Relaxed structures: MgTl2SiTe4

In MgTl2SiTe4, a fraction x of the Te atoms was replaced by Se. Every composition used one cell of 8 atoms with 4 of these sites, and the atoms and the lattice relaxed.

MgTl2SiTe4 (I-42m), relaxed in r2SCAN (VASP):
{"group": "I-42m", "cell": {"a": 8.603, "c": 7.013}, "sites": [["Mg", "2a", 0, 0, 0], ["Si", "2b", 0, 0, 0.5], ["Te", "8i", 0.166, 0.166, 0.7202], ["Tl", "4c", 0, 0.5, 0]]}

MgTl2SiTe4 (I-42m), relaxed in LDA (GPAW):
{"group": "I-42m", "cell": {"a": 8.212, "c": 6.826}, "sites": [["Mg", "2a", 0, 0, 0], ["Si", "2b", 0, 0, 0.5], ["Te", "8i", 0.1745, 0.1745, 0.7222], ["Tl", "4c", 0, 0.5, 0]]}

MgTl2SiTe4 (I-42m), relaxed in AM05 (SIESTA):
{"group": "I-42m", "cell": {"a": 8.467, "c": 7.018}, "sites": [["Mg", "2a", 0, 0, 0], ["Si", "2b", 0, 0, 0.5], ["Te", "8i", 0.1709, 0.1709, 0.7193], ["Tl", "4c", 0, 0.5, 0]]}

MgTl2SiTe3Se (Cm), relaxed in PBEsol (VASP):
{"group": "Cm", "cell": {"a": 6.815, "b": 11.704, "c": 6.767, "beta": 119.94}, "sites": [["Mg", "2a", 0.4783, 0.5, 0.9802], ["Se", "2a", 0.051, 0.5, 0.6848], ["Si", "2a", 0.0038, 0.5, 0.9996], ["Te", "2a", 0.3956, 0.5, 0.3516], ["Te", "4b", 0.2759, 0.1724, 0.9992], ["Tl", "4b", 0.2598, 0.2364, 0.4927]]}

MgTl2SiTe3Se (Cm), relaxed in HSE06 (VASP):
{"group": "Cm", "cell": {"a": 6.875, "b": 12.139, "c": 6.941, "beta": 119.66}, "sites": [["Mg", "2a", 0.0206, 0, 0.0174], ["Se", "2a", 0.4441, 0, 0.2992], ["Si", "2a", 0.4966, 0, 0.9981], ["Te", "2a", 0.1115, 0, 0.6607], ["Te", "4b", 0.2233, 0.3353, 0.0012], ["Tl", "4b", 0.2403, 0.2739, 0.5111]]}

MgTl2SiTe3Se (Cm), relaxed in AM05 (SIESTA):
{"group": "Cm", "cell": {"a": 6.907, "b": 11.866, "c": 6.867, "beta": 119.84}, "sites": [["Mg", "2a", 0.4789, 0.5, 0.9805], ["Se", "2a", 0.0513, 0.5, 0.6891], ["Si", "2a", 0.0036, 0.5, 0.0014], ["Te", "2a", 0.3923, 0.5, 0.3477], ["Te", "4b", 0.2772, 0.171, 0.999], ["Tl", "4b", 0.2598, 0.2352, 0.4917]]}

MgTl2SiTe2Se2 (C2), relaxed in PBEsol (VASP):
{"group": "C2", "cell": {"a": 10.432, "b": 8.248, "c": 6.69, "beta": 128.63}, "sites": [["Mg", "2a", 0, 0.9761, 0], ["Se", "4c", 0.1599, 0.8423, 0.4472], ["Si", "2b", 0, 0.9992, 0.5], ["Te", "4c", 0.1758, 0.1748, 0.8974], ["Tl", "2a", 0, 0.4717, 0], ["Tl", "2b", 0, 0.5188, 0.5]]}

MgTl2SiTe2Se2 (C2), relaxed in LDA (GPAW):
{"group": "C2", "cell": {"a": 10.257, "b": 8.101, "c": 6.596, "beta": 128.66}, "sites": [["Mg", "2a", 0, 0.9742, 0], ["Se", "4c", 0.1627, 0.8402, 0.4491], ["Si", "2b", 0, 0.9996, 0.5], ["Te", "4c", 0.1769, 0.1769, 0.9005], ["Tl", "2a", 0, 0.4746, 0], ["Tl", "2b", 0, 0.5174, 0.5]]}

MgTl2SiTe2Se2 (C2), relaxed in HSE06 (VASP):
{"group": "C2", "cell": {"a": 10.694, "b": 8.594, "c": 6.729, "beta": 128.03}, "sites": [["Mg", "2a", 0, 0.9798, 0], ["Se", "4c", 0.1512, 0.8502, 0.4397], ["Si", "2b", 0, 0.9995, 0.5], ["Te", "4c", 0.1703, 0.1656, 0.89], ["Tl", "2a", 0, 0.4501, 0], ["Tl", "2b", 0, 0.5391, 0.5]]}

MgTl2SiTe2Se2 (C2), relaxed in AM05 (SIESTA):
{"group": "C2", "cell": {"a": 10.575, "b": 8.381, "c": 6.782, "beta": 128.54}, "sites": [["Mg", "2a", 0, 0.9776, 0], ["Se", "4c", 0.1578, 0.844, 0.4459], ["Si", "2b", 0, 0.0003, 0.5], ["Te", "4c", 0.1747, 0.1726, 0.8943], ["Tl", "2a", 0, 0.4677, 0], ["Tl", "2b", 0, 0.521, 0.5]]}

MgTl2SiTeSe3 (Cm), relaxed in PBEsol (VASP):
{"group": "Cm", "cell": {"a": 6.604, "b": 11.602, "c": 6.436, "beta": 118.99}, "sites": [["Mg", "2a", 0.4911, 0.5, 0.9663], ["Se", "2a", 0.0494, 0.5, 0.679], ["Se", "4b", 0.2841, 0.1599, 0.0044], ["Si", "2a", 0.4909, 0, 0.0043], ["Te", "2a", 0.3971, 0.5, 0.3555], ["Tl", "4b", 0.2516, 0.2342, 0.493]]}

MgTl2SiTeSe3 (Cm), relaxed in HSE06 (VASP):
{"group": "Cm", "cell": {"a": 6.635, "b": 12.101, "c": 6.597, "beta": 118.12}, "sites": [["Mg", "2a", 0.492, 0.5, 0.9707], ["Se", "2a", 0.0564, 0.5, 0.6953], ["Se", "4b", 0.2832, 0.1514, 0.0032], ["Si", "2a", 0.4901, 0, 0.0065], ["Te", "2a", 0.3865, 0.5, 0.3441], ["Tl", "4b", 0.2544, 0.2187, 0.4885]]}

MgTl2SiTeSe3 (Cm), relaxed in AM05 (SIESTA):
{"group": "Cm", "cell": {"a": 6.693, "b": 11.814, "c": 6.527, "beta": 118.92}, "sites": [["Mg", "2a", 0.4907, 0.5, 0.9681], ["Se", "2a", 0.0495, 0.5, 0.6822], ["Se", "4b", 0.2845, 0.1578, 0.0038], ["Si", "2a", 0.4918, 0, 0.0058], ["Te", "2a", 0.3936, 0.5, 0.3533], ["Tl", "4b", 0.2527, 0.2321, 0.4915]]}

MgTl2SiSe4 (I-42m), relaxed in r2SCAN (VASP):
{"group": "I-42m", "cell": {"a": 8.128, "c": 6.539}, "sites": [["Mg", "2a", 0, 0, 0], ["Se", "8i", 0.1579, 0.1579, 0.7153], ["Si", "2b", 0, 0, 0.5], ["Tl", "4c", 0, 0.5, 0]]}

MgTl2SiSe4 (I-42m), relaxed in PBEsol (VASP):
{"group": "I-42m", "cell": {"a": 7.944, "c": 6.496}, "sites": [["Mg", "2a", 0, 0, 0], ["Se", "8i", 0.163, 0.163, 0.7155], ["Si", "2b", 0, 0, 0.5], ["Tl", "4c", 0, 0.5, 0]]}

MgTl2SiSe4 (I-42m), relaxed in LDA (GPAW):
{"group": "I-42m", "cell": {"a": 7.812, "c": 6.406}, "sites": [["Mg", "2a", 0, 0, 0], ["Se", "8i", 0.165, 0.165, 0.7169], ["Si", "2b", 0, 0, 0.5], ["Tl", "4c", 0, 0.5, 0]]}

MgTl2SiSe4 (I-42m), relaxed in AM05 (SIESTA):
{"group": "I-42m", "cell": {"a": 8.065, "c": 6.589}, "sites": [["Mg", "2a", 0, 0, 0], ["Se", "8i", 0.1616, 0.1616, 0.7143], ["Si", "2b", 0, 0, 0.5], ["Tl", "4c", 0, 0.5, 0]]}
